Relaxed structures from a DFT study of Mg on Ir's site at the 1/2⟨110⟩ 60° dislocation in Ir (Fm-3m)

They can include metastable forms and reference structures, such as a clean host or a free molecule. Learned potentials proposed many of the starting structures, and made any amorphous part.

The defect in the dipole's cell (Ir629Mg), relaxed in PBEsol with the first 426 atoms held:
630
Lattice="41.2196 0 -0.6772 1.2199 26.5685 0.7014 0 0 8.1259" pbc="T T T"
Ir 24.336 1.26 -0.314
Ir 26.027 3.374 -0.24
Ir 32.51 5.323 -0.163
Ir 27.737 5.492 -0.171
Ir 22.82 5.698 -0.175
Ir 40.429 3.069 -0.131
Ir 37.247 5.254 -0.142
Ir 34.148 7.5 -0.118
Ir 38.822 7.468 -0.115
Ir 29.502 7.641 -0.119
Ir 24.94 7.872 -0.109
Ir 20.484 8.04 -0.073
Ir 35.735 9.694 -0.085
Ir 40.367 9.702 -0.11
Ir 31.114 9.81 -0.072
Ir 26.536 10.019 -0.053
Ir 16.011 7.983 0.024
Ir 21.998 10.23 -0.01
Ir 28.119 12.183 -0.007
Ir 23.564 12.403 0.025
Ir 17.475 10.246 0.074
Ir 19.005 12.484 0.07
Ir 25.146 14.57 0.064
Ir 15.953 14.682 0.139
Ir 20.551 14.695 0.09
Ir 22.118 16.889 0.12
Ir 12.946 10.178 0.213
Ir 14.444 12.432 0.158
Ir 11.351 14.57 0.23
Ir 23.715 19.074 0.159
Ir 11.497 7.925 0.259
Ir 9.859 12.287 0.304
Ir 23.893 25.694 0.313
Ir 8.376 9.992 0.387
Ir 5.27 12.09 0.448
Ir 6.76 14.384 0.36
Ir 2.274 7.549 0.544
Ir 6.922 7.704 0.468
Ir 3.773 9.811 0.503
Ir 2.463 0.949 0.604
Ir 3.997 3.19 0.607
Ir 0.762 5.301 0.563
Ir 5.506 5.436 0.586
Ir 0.671 11.952 0.553
Ir 7.292 1.122 0.678
Ir 8.803 3.365 0.669
Ir 10.305 5.602 0.677
Ir 12.145 1.304 0.775
Ir 17.028 1.386 0.948
Ir 13.699 3.519 0.879
Ir 21.9 1.357 1.022
Ir 18.641 3.585 1.041
Ir 23.597 3.489 1.104
Ir 15.245 5.711 1.092
Ir 34.88 5.274 1.2
Ir 39.614 5.263 1.228
Ir 30.131 5.398 1.186
Ir 25.317 5.599 1.183
Ir 20.22 5.746 1.175
Ir 36.484 7.469 1.239
Ir 41.159 7.496 1.235
Ir 31.819 7.558 1.235
Ir 27.206 7.746 1.238
Ir 18.258 8.008 1.315
Ir 22.705 7.995 1.259
Ir 33.421 9.737 1.276
Ir 38.051 9.682 1.26
Ir 28.818 9.905 1.289
Ir 24.265 10.141 1.319
Ir 19.733 10.259 1.379
Ir 25.842 12.299 1.363
Ir 21.284 12.469 1.398
Ir 22.851 14.649 1.43
Ir 5.482 23.209 1.39
Ir 6.988 25.452 1.382
Ir 13.752 7.978 1.495
Ir 15.216 10.219 1.49
Ir 16.726 12.467 1.462
Ir 13.652 14.636 1.533
Ir 18.251 14.704 1.465
Ir 24.428 16.827 1.468
Ir 15.171 16.891 1.512
Ir 19.802 16.921 1.481
Ir 12.038 19.034 1.535
Ir 16.707 19.131 1.51
Ir 21.382 19.122 1.511
Ir 8.789 21.141 1.481
Ir 13.537 21.285 1.504
Ir 18.272 21.353 1.531
Ir 10.291 23.387 1.456
Ir 15.081 23.522 1.514
Ir 11.82 25.629 1.454
Ir 12.154 12.372 1.579
Ir 9.054 14.484 1.645
Ir 10.546 16.768 1.584
Ir 7.398 18.868 1.626
Ir 23.007 21.306 1.554
Ir 24.653 23.467 1.613
Ir 19.867 23.557 1.579
Ir 16.652 25.742 1.564
Ir 21.483 25.749 1.647
Ir 9.222 7.81 1.74
Ir 10.664 10.097 1.656
Ir 7.565 12.187 1.735
Ir 5.95 16.577 1.71
Ir 6.079 9.893 1.807
Ir 4.466 14.286 1.794
Ir 1.602 3.119 1.934
Ir 3.131 5.362 1.928
Ir 4.603 7.618 1.871
Ir 1.461 9.747 1.895
Ir 2.972 12.011 1.86
Ir 4.875 1.031 1.997
Ir 6.399 3.274 1.99
Ir 7.892 5.521 1.958
Ir 9.719 1.218 2.072
Ir 11.224 3.461 2.081
Ir 14.583 1.353 2.225
Ir 19.468 1.397 2.347
Ir 16.165 3.555 2.34
Ir 12.782 5.647 2.277
Ir 24.336 1.26 2.395
Ir 21.138 3.581 2.435
Ir 26.027 3.374 2.469
Ir 32.51 5.323 2.546
Ir 27.737 5.492 2.538
Ir 17.706 5.741 2.507
Ir 22.82 5.698 2.534
Ir 40.429 3.069 2.577
Ir 37.247 5.254 2.567
Ir 34.148 7.5 2.59
Ir 38.822 7.468 2.594
Ir 29.502 7.641 2.589
Ir 24.94 7.872 2.6
Ir 20.484 8.04 2.636
Ir 35.735 9.694 2.624
Ir 40.367 9.702 2.598
Ir 31.114 9.81 2.636
Ir 16.011 7.983 2.732
Ir 26.536 10.019 2.656
Ir 21.998 10.23 2.698
Ir 28.119 12.183 2.702
Ir 23.564 12.403 2.733
Ir 4.559 25.355 2.693
Ir 17.475 10.246 2.783
Ir 19.005 12.484 2.778
Ir 25.146 14.57 2.772
Ir 15.953 14.682 2.848
Ir 20.551 14.695 2.799
Ir 17.486 16.921 2.847
Ir 22.118 16.889 2.828
Ir 6.395 21.055 2.807
Ir 11.166 21.22 2.848
Ir 7.888 23.301 2.78
Ir 12.688 23.464 2.837
Ir 9.407 25.544 2.772
Ir 12.946 10.178 2.922
Ir 14.444 12.432 2.867
Ir 11.351 14.57 2.938
Ir 12.857 16.839 2.896
Ir 9.711 18.96 2.923
Ir 14.371 19.093 2.871
Ir 19.045 19.142 2.863
Ir 23.715 19.074 2.867
Ir 15.905 21.333 2.87
Ir 20.639 21.343 2.898
Ir 17.475 23.554 2.904
Ir 14.233 25.7 2.857
Ir 11.497 7.925 2.968
Ir 9.859 12.287 3.013
Ir 8.244 16.68 2.993
Ir 22.258 23.529 2.953
Ir 23.893 25.694 3.022
Ir 19.07 25.762 2.969
Ir 8.376 9.992 3.096
Ir 6.76 14.384 3.069
Ir 5.106 18.754 3.079
Ir 6.922 7.704 3.177
Ir 3.773 9.811 3.212
Ir 5.27 12.09 3.156
Ir 2.463 0.949 3.312
Ir 3.997 3.19 3.316
Ir 0.762 5.301 3.272
Ir 5.506 5.436 3.295
Ir 2.274 7.549 3.253
Ir 0.671 11.952 3.262
Ir 7.292 1.122 3.386
Ir 8.803 3.365 3.377
Ir 10.305 5.602 3.386
Ir 12.145 1.304 3.484
Ir 13.699 3.519 3.587
Ir 17.028 1.386 3.657
Ir 21.9 1.357 3.731
Ir 18.641 3.585 3.749
Ir 23.597 3.489 3.813
Ir 15.245 5.711 3.801
Ir 34.88 5.274 3.908
Ir 39.614 5.263 3.937
Ir 30.131 5.398 3.894
Ir 25.317 5.599 3.892
Ir 20.22 5.746 3.883
Ir 36.484 7.469 3.947
Ir 41.159 7.496 3.944
Ir 31.819 7.558 3.943
Ir 27.206 7.746 3.947
Ir 18.258 8.008 4.023
Ir 22.705 7.995 3.968
Ir 33.421 9.737 3.985
Ir 38.051 9.682 3.968
Ir 28.818 9.905 3.998
Ir 24.265 10.141 4.028
Ir 19.733 10.259 4.088
Ir 25.842 12.299 4.071
Ir 21.284 12.469 4.106
Ir 22.851 14.649 4.139
Ir 5.482 23.209 4.098
Ir 6.988 25.452 4.091
Ir 13.752 7.978 4.203
Ir 15.216 10.219 4.199
Ir 16.726 12.467 4.17
Ir 13.652 14.636 4.241
Ir 18.251 14.704 4.174
Ir 24.428 16.827 4.177
Ir 15.171 16.891 4.221
Ir 19.802 16.921 4.19
Ir 12.038 19.034 4.244
Ir 16.707 19.132 4.218
Ir 21.382 19.122 4.219
Ir 8.789 21.141 4.19
Ir 13.537 21.285 4.213
Ir 18.272 21.353 4.239
Ir 10.291 23.387 4.164
Ir 15.081 23.522 4.222
Ir 11.82 25.629 4.163
Ir 12.154 12.372 4.288
Ir 10.546 16.768 4.292
Ir 7.398 18.868 4.335
Ir 23.007 21.306 4.263
Ir 24.653 23.467 4.322
Ir 19.867 23.557 4.287
Ir 16.652 25.742 4.273
Ir 9.222 7.81 4.449
Ir 10.664 10.097 4.365
Ir 7.565 12.187 4.444
Ir 9.054 14.484 4.353
Ir 5.95 16.577 4.419
Ir 21.483 25.749 4.355
Ir 6.079 9.893 4.516
Ir 4.466 14.286 4.503
Ir 1.602 3.119 4.642
Ir 3.131 5.362 4.637
Ir 4.603 7.618 4.579
Ir 1.461 9.747 4.604
Ir 2.972 12.011 4.569
Ir 4.875 1.031 4.705
Ir 6.399 3.274 4.699
Ir 7.892 5.521 4.667
Ir 9.719 1.218 4.78
Ir 11.224 3.461 4.79
Ir 14.583 1.353 4.933
Ir 16.165 3.555 5.048
Ir 12.782 5.647 4.985
Ir 24.336 1.26 5.103
Ir 19.468 1.397 5.056
Ir 21.138 3.581 5.144
Ir 26.027 3.374 5.178
Ir 27.737 5.492 5.246
Ir 17.706 5.741 5.216
Ir 22.82 5.698 5.243
Ir 40.429 3.069 5.286
Ir 32.51 5.323 5.254
Ir 37.247 5.254 5.275
Ir 34.148 7.5 5.299
Ir 38.822 7.468 5.302
Ir 29.502 7.641 5.298
Ir 24.94 7.872 5.308
Ir 20.484 8.04 5.344
Ir 35.735 9.694 5.333
Ir 40.367 9.702 5.307
Ir 31.114 9.81 5.345
Ir 16.011 7.983 5.441
Ir 26.536 10.019 5.365
Ir 21.998 10.23 5.407
Ir 28.119 12.183 5.411
Ir 23.564 12.403 5.442
Ir 4.559 25.355 5.402
Ir 17.475 10.246 5.492
Ir 19.005 12.484 5.487
Ir 25.146 14.57 5.481
Ir 20.551 14.695 5.508
Ir 22.118 16.889 5.537
Ir 6.395 21.055 5.516
Ir 7.888 23.301 5.489
Ir 12.688 23.464 5.546
Ir 9.407 25.544 5.481
Ir 12.946 10.178 5.63
Ir 14.444 12.432 5.576
Ir 11.351 14.57 5.647
Ir 15.953 14.682 5.556
Ir 12.857 16.839 5.605
Ir 17.486 16.921 5.556
Ir 9.711 18.96 5.631
Ir 14.371 19.093 5.58
Ir 19.045 19.142 5.572
Ir 23.715 19.074 5.576
Ir 11.166 21.22 5.557
Ir 15.905 21.333 5.579
Ir 20.639 21.343 5.607
Ir 17.475 23.554 5.613
Ir 14.233 25.7 5.565
Ir 11.497 7.925 5.676
Ir 9.859 12.287 5.722
Ir 8.244 16.68 5.702
Ir 22.258 23.529 5.662
Ir 23.893 25.694 5.73
Ir 19.07 25.762 5.678
Ir 8.376 9.992 5.804
Ir 6.76 14.384 5.778
Ir 5.106 18.754 5.788
Ir 6.922 7.704 5.885
Ir 3.773 9.811 5.921
Ir 5.27 12.09 5.865
Ir 2.463 0.949 6.021
Ir 3.997 3.19 6.024
Ir 0.762 5.301 5.981
Ir 5.506 5.436 6.003
Ir 2.274 7.549 5.961
Ir 0.671 11.952 5.971
Ir 7.292 1.122 6.095
Ir 8.803 3.365 6.086
Ir 10.305 5.602 6.094
Ir 12.145 1.304 6.192
Ir 13.699 3.519 6.296
Ir 17.028 1.386 6.366
Ir 21.9 1.357 6.439
Ir 23.597 3.489 6.521
Ir 18.641 3.585 6.458
Ir 15.245 5.711 6.509
Ir 34.88 5.274 6.617
Ir 39.614 5.263 6.645
Ir 30.131 5.398 6.603
Ir 25.317 5.599 6.6
Ir 20.22 5.746 6.592
Ir 36.484 7.469 6.656
Ir 41.159 7.496 6.652
Ir 31.819 7.558 6.652
Ir 27.206 7.746 6.655
Ir 18.258 8.008 6.732
Ir 22.705 7.995 6.677
Ir 33.421 9.737 6.694
Ir 38.051 9.682 6.677
Ir 28.818 9.905 6.707
Ir 24.265 10.141 6.737
Ir 19.733 10.259 6.796
Ir 25.842 12.299 6.78
Ir 21.284 12.469 6.815
Ir 22.851 14.649 6.848
Ir 5.482 23.209 6.807
Ir 6.988 25.452 6.799
Ir 13.752 7.978 6.912
Ir 15.216 10.219 6.908
Ir 16.726 12.467 6.879
Ir 18.251 14.704 6.882
Ir 24.428 16.827 6.886
Ir 15.171 16.891 6.929
Ir 19.802 16.921 6.899
Ir 16.707 19.132 6.927
Ir 21.382 19.122 6.928
Ir 8.789 21.141 6.899
Ir 13.537 21.285 6.922
Ir 18.272 21.353 6.948
Ir 10.291 23.387 6.873
Ir 15.081 23.522 6.931
Ir 11.82 25.629 6.871
Ir 12.154 12.372 6.997
Ir 13.652 14.636 6.95
Ir 10.546 16.768 7.001
Ir 7.398 18.868 7.043
Ir 12.038 19.034 6.952
Ir 23.007 21.306 6.971
Ir 24.653 23.467 7.03
Ir 19.867 23.557 6.996
Ir 16.652 25.742 6.982
Ir 10.664 10.097 7.074
Ir 9.054 14.484 7.062
Ir 5.95 16.577 7.128
Ir 21.483 25.749 7.064
Ir 9.222 7.81 7.158
Ir 6.079 9.893 7.224
Ir 7.565 12.187 7.153
Ir 4.466 14.286 7.211
Ir 3.131 5.362 7.346
Ir 4.603 7.618 7.288
Ir 1.461 9.747 7.313
Ir 2.972 12.011 7.277
Ir 4.875 1.031 7.414
Ir 1.602 3.119 7.351
Ir 6.399 3.274 7.407
Ir 7.892 5.521 7.376
Ir 9.719 1.218 7.489
Ir 11.224 3.461 7.498
Ir 14.583 1.353 7.642
Ir 12.782 5.647 7.694
Ir 19.468 1.397 7.765
Ir 16.165 3.555 7.757
Ir 21.138 3.581 7.852
Ir 17.706 5.741 7.925
Ir 4.559 25.355 8.11
Ir 6.395 21.055 8.225
Ir 7.888 23.301 8.198
Ir 9.407 25.544 8.19
Ir 12.857 16.839 8.313
Ir 17.486 16.921 8.265
Ir 9.711 18.96 8.34
Ir 14.371 19.093 8.289
Ir 19.045 19.142 8.28
Ir 11.166 21.22 8.266
Ir 15.905 21.333 8.287
Ir 20.639 21.343 8.316
Ir 12.688 23.464 8.254
Ir 17.475 23.554 8.321
Ir 14.233 25.7 8.274
Ir 8.244 16.68 8.411
Ir 22.258 23.529 8.371
Ir 19.07 25.762 8.387
Ir 5.106 18.754 8.497
Ir 34.019 0.867 -0.258
Ir 29.192 1.039 -0.291
Ir 38.844 0.852 -0.189
Ir 35.643 3.056 -0.191
Ir 30.856 3.168 -0.222
Ir 37.292 11.9 -0.064
Ir 38.823 14.134 -0.055
Ir 40.336 16.378 -0.077
Ir 41.802 18.627 -0.059
Ir 32.692 11.983 -0.033
Ir 34.265 14.156 0.001
Ir 29.708 14.352 0.036
Ir 35.821 16.361 0.028
Ir 31.285 16.511 0.08
Ir 26.728 16.741 0.107
Ir 37.298 18.625 0.096
Ir 32.885 18.668 0.139
Ir 28.343 18.903 0.156
Mg 35.217 20.84 0.202
Ir 30.162 21.055 0.212
Ir 25.381 21.24 0.206
Ir 40.25 20.883 0.277
Ir 31.923 23.153 0.284
Ir 27.054 23.381 0.269
Ir 28.731 25.499 0.339
Ir 3.664 16.476 0.444
Ir 36.883 23.034 0.35
Ir 38.496 25.231 0.437
Ir 33.599 25.271 0.368
Ir 2.171 14.21 0.515
Ir 41.787 23.074 0.474
Ir 36.428 0.844 1.124
Ir 31.61 0.941 1.077
Ir 26.765 1.151 1.052
Ir 33.253 3.095 1.145
Ir 28.449 3.265 1.123
Ir 38.035 3.048 1.188
Ir 34.992 11.922 1.308
Ir 39.59 11.915 1.265
Ir 30.399 12.071 1.334
Ir 36.547 14.118 1.329
Ir 41.103 14.161 1.253
Ir 38.077 16.361 1.335
Ir 3.973 20.986 1.34
Ir 2.134 25.281 1.273
Ir 31.983 14.234 1.373
Ir 27.43 14.466 1.405
Ir 33.55 16.392 1.41
Ir 39.544 18.618 1.395
Ir 29.014 16.633 1.451
Ir 35.084 18.534 1.483
Ir 30.626 18.792 1.504
Ir 26.037 19 1.513
Ir 32.556 20.928 1.578
Ir 37.827 20.867 1.602
Ir 27.76 21.153 1.563
Ir 29.468 23.277 1.63
Ir 34.329 23.045 1.674
Ir 36.027 25.21 1.747
Ir 31.162 25.384 1.706
Ir 26.308 25.605 1.682
Ir 2.838 18.653 1.85
Ir 39.331 23.046 1.752
Ir 0.052 0.891 1.906
Ir 1.384 16.409 1.883
Ir 40.919 25.247 1.854
Ir 34.022 0.871 2.45
Ir 29.189 1.042 2.416
Ir 1.497 20.937 2.434
Ir 38.85 0.856 2.522
Ir 35.643 3.056 2.517
Ir 30.856 3.166 2.488
Ir 37.293 11.9 2.645
Ir 40.337 16.381 2.631
Ir 41.805 18.624 2.646
Ir 32.691 11.981 2.676
Ir 34.263 14.149 2.709
Ir 38.823 14.135 2.654
Ir 29.709 14.352 2.744
Ir 35.825 16.327 2.735
Ir 3.051 23.119 2.667
Ir 31.287 16.512 2.788
Ir 26.727 16.739 2.816
Ir 32.867 18.649 2.844
Ir 37.298 18.605 2.798
Ir 28.341 18.901 2.863
Ir 35.247 20.856 2.91
Ir 30.139 21.051 2.93
Ir 25.376 21.24 2.916
Ir 40.278 20.888 2.993
Ir 36.822 23.001 3.036
Ir 31.896 23.153 2.999
Ir 27.051 23.381 2.978
Ir 28.731 25.5 3.047
Ir 38.467 25.211 3.143
Ir 33.592 25.28 3.085
Ir 2.171 14.21 3.223
Ir 3.663 16.477 3.153
Ir 41.797 23.084 3.182
Ir 36.431 0.843 3.832
Ir 31.617 0.926 3.787
Ir 26.764 1.152 3.761
Ir 28.448 3.264 3.831
Ir 38.033 3.049 3.897
Ir 33.25 3.097 3.854
Ir 34.992 11.923 4.016
Ir 39.591 11.916 3.973
Ir 30.4 12.072 4.043
Ir 36.544 14.132 4.041
Ir 41.104 14.16 3.961
Ir 38.083 16.364 4.043
Ir 2.136 25.283 3.982
Ir 31.983 14.237 4.082
Ir 27.43 14.467 4.114
Ir 33.554 16.395 4.119
Ir 39.549 18.62 4.102
Ir 3.972 20.985 4.051
Ir 29.014 16.632 4.159
Ir 35.085 18.56 4.176
Ir 30.619 18.787 4.213
Ir 26.037 19 4.222
Ir 32.636 20.934 4.277
Ir 37.799 20.868 4.296
Ir 27.765 21.153 4.272
Ir 29.464 23.28 4.339
Ir 34.354 23.023 4.377
Ir 31.151 25.388 4.413
Ir 26.308 25.606 4.391
Ir 39.336 23.044 4.459
Ir 36.032 25.211 4.458
Ir 0.052 0.89 4.615
Ir 1.384 16.409 4.592
Ir 2.839 18.652 4.558
Ir 40.915 25.245 4.56
Ir 29.189 1.041 5.128
Ir 1.479 20.938 5.139
Ir 34.024 0.871 5.161
Ir 38.85 0.856 5.228
Ir 35.643 3.056 5.226
Ir 30.855 3.168 5.194
Ir 40.338 16.378 5.34
Ir 37.292 11.901 5.351
Ir 32.692 11.981 5.384
Ir 38.823 14.135 5.362
Ir 34.263 14.15 5.42
Ir 35.825 16.333 5.437
Ir 41.807 18.62 5.356
Ir 3.052 23.117 5.374
Ir 29.708 14.352 5.453
Ir 31.287 16.511 5.498
Ir 26.727 16.74 5.525
Ir 37.296 18.608 5.515
Ir 32.864 18.648 5.556
Ir 28.341 18.901 5.575
Ir 35.271 20.844 5.627
Ir 30.14 21.051 5.618
Ir 25.377 21.239 5.622
Ir 40.28 20.885 5.695
Ir 31.9 23.155 5.698
Ir 27.051 23.381 5.687
Ir 36.821 23.003 5.778
Ir 33.59 25.282 5.783
Ir 28.732 25.499 5.756
Ir 2.171 14.211 5.933
Ir 3.664 16.476 5.861
Ir 41.797 23.082 5.894
Ir 38.466 25.213 5.85
Ir 36.429 0.844 6.54
Ir 31.609 0.942 6.496
Ir 26.765 1.151 6.47
Ir 28.448 3.265 6.54
Ir 38.035 3.049 6.606
Ir 33.253 3.095 6.562
Ir 34.992 11.922 6.725
Ir 39.589 11.915 6.682
Ir 36.546 14.118 6.75
Ir 41.103 14.161 6.67
Ir 2.137 25.283 6.69
Ir 30.399 12.071 6.75
Ir 31.982 14.234 6.792
Ir 27.43 14.466 6.823
Ir 33.551 16.391 6.829
Ir 38.078 16.362 6.753
Ir 39.547 18.619 6.809
Ir 3.975 20.985 6.759
Ir 29.014 16.633 6.867
Ir 35.08 18.524 6.859
Ir 30.626 18.795 6.924
Ir 26.036 19 6.93
Ir 32.543 20.925 6.974
Ir 37.828 20.863 6.988
Ir 27.759 21.153 6.982
Ir 29.467 23.277 7.049
Ir 34.34 23.041 7.082
Ir 31.161 25.383 7.122
Ir 26.308 25.605 7.099
Ir 39.332 23.047 7.165
Ir 36.025 25.207 7.168
Ir 0.052 0.891 7.324
Ir 1.384 16.41 7.302
Ir 2.838 18.653 7.267
Ir 40.922 25.246 7.267
Ir 1.492 20.936 7.848
Ir 3.046 23.118 8.082
